Relaxed surfaces of SnTa2O6 (C2/c)

Miller indices refer to the conventional cell with roughly a = 17.1 Å, b = 4.9 Å, c = 5.5 Å, beta = 91.0°. A slab's termination, or an adsorbate's site, needn't be the most stable one. Unless it was free, the lattice is the bulk crystal's, which may come from another functional.

A (100) slab (24 O, 4 Sn and 8 Ta atoms), relaxed in r2SCAN+rVV10:
36
Lattice="4.8574 0 0 0 5.5251 0 0 0 32.0732" pbc="T T F"
Sn 1.409 1.593 7.9
O 0.449 3.288 8.678
O 4.674 0.619 8.787
O 2.533 2.216 9.769
O 2.301 5.089 9.842
Ta 3.746 0.833 10.349
Ta 1.18 3.671 10.318
O 0.274 1.942 11.233
O 4.585 4.675 11.208
O 2.192 3.476 12.215
O 2.727 0.729 12.271
Ta 1.264 1.775 13.106
Ta 3.608 4.534 13.135
O 0.196 0.308 13.563
O 4.701 3.087 13.588
O 2.062 2.132 14.78
O 2.797 4.874 14.788
Sn 3.567 1.246 16.041
Sn 1.29 3.972 16.033
O 2.06 0.344 17.285
O 2.795 3.086 17.294
O 0.157 2.13 18.485
O 4.661 4.91 18.51
Ta 1.249 0.683 18.938
Ta 3.593 3.442 18.968
O 2.131 4.488 19.802
O 2.666 1.741 19.858
O 4.584 3.275 20.84
O 0.272 0.542 20.866
Ta 1.111 4.385 21.724
Ta 3.677 1.546 21.755
O 2.557 0.128 22.231
O 2.324 3.001 22.304
O 0.183 4.599 23.287
O 4.408 1.929 23.395
Sn 3.448 3.625 24.173

A (100) slab (24 O, 4 Sn and 8 Ta atoms), relaxed in r2SCAN+rVV10:
36
Lattice="4.8574 0 0 0 5.5251 0 0 0 31.0006" pbc="T T F"
O 0.089 0.499 7.426
O 4.768 3.262 7.426
Ta 3.796 1.794 8.264
Ta 1.061 4.556 8.264
O 2.498 0.342 8.418
O 2.359 3.105 8.418
O 4.439 1.942 10.009
O 0.418 4.705 10.009
Sn 1.142 1.073 11.206
Sn 3.715 3.835 11.206
O 4.491 0.185 12.46
O 0.366 2.947 12.46
O 2.634 2.035 13.664
O 2.224 4.798 13.664
Ta 3.681 0.552 14.117
Ta 1.176 3.314 14.117
O 0.308 1.566 14.97
O 4.549 4.329 14.97
O 2.737 0.427 16.031
O 2.12 3.19 16.031
Ta 1.252 1.442 16.884
Ta 3.605 4.204 16.884
O 4.652 2.721 17.337
O 0.205 5.483 17.337
O 2.062 1.809 18.541
O 2.795 4.571 18.541
Sn 3.571 0.921 19.794
Sn 1.287 3.683 19.794
O 2.011 0.051 20.992
O 2.847 2.814 20.992
O 0.07 1.651 22.583
O 4.788 4.414 22.583
Ta 1.367 0.2 22.737
Ta 3.49 2.962 22.737
O 2.518 1.494 23.574
O 2.339 4.257 23.574
